Relaxed surfaces of Ti3AlN (Pm-3m)

Miller indices refer to the conventional cell with roughly a = 4.1 Å. A slab's termination, or an adsorbate's site, needn't be the most stable one. Unless it was free, the lattice is the bulk crystal's, which may come from another functional.

A (100) slab (4 Al, 4 N and 12 Ti atoms), relaxed in r2SCAN with the first 10 atoms held:
20
Lattice="4.1113 0 0 0 4.1113 0 0 0 29.0895" pbc="T T F"
Al 0 0 11.461
Ti 2.056 2.056 11.461
Ti 2.056 0 13.517
Ti 0 2.056 13.517
N 2.056 2.056 13.517
Al 0 0 15.573
Ti 2.056 2.056 15.573
Ti 2.056 0 17.628
Ti 0 2.056 17.628
N 2.056 2.056 17.628
Al 0 0 7.438
Ti 2.056 2.056 7.41
N 2.056 2.056 9.395
Ti 2.056 0 9.477
Ti 0 2.056 9.477
Al 0 0 19.713
Ti 2.056 2.056 19.686
Ti 2.056 0 21.577
Ti 0 2.056 21.577
N 2.056 2.056 21.898
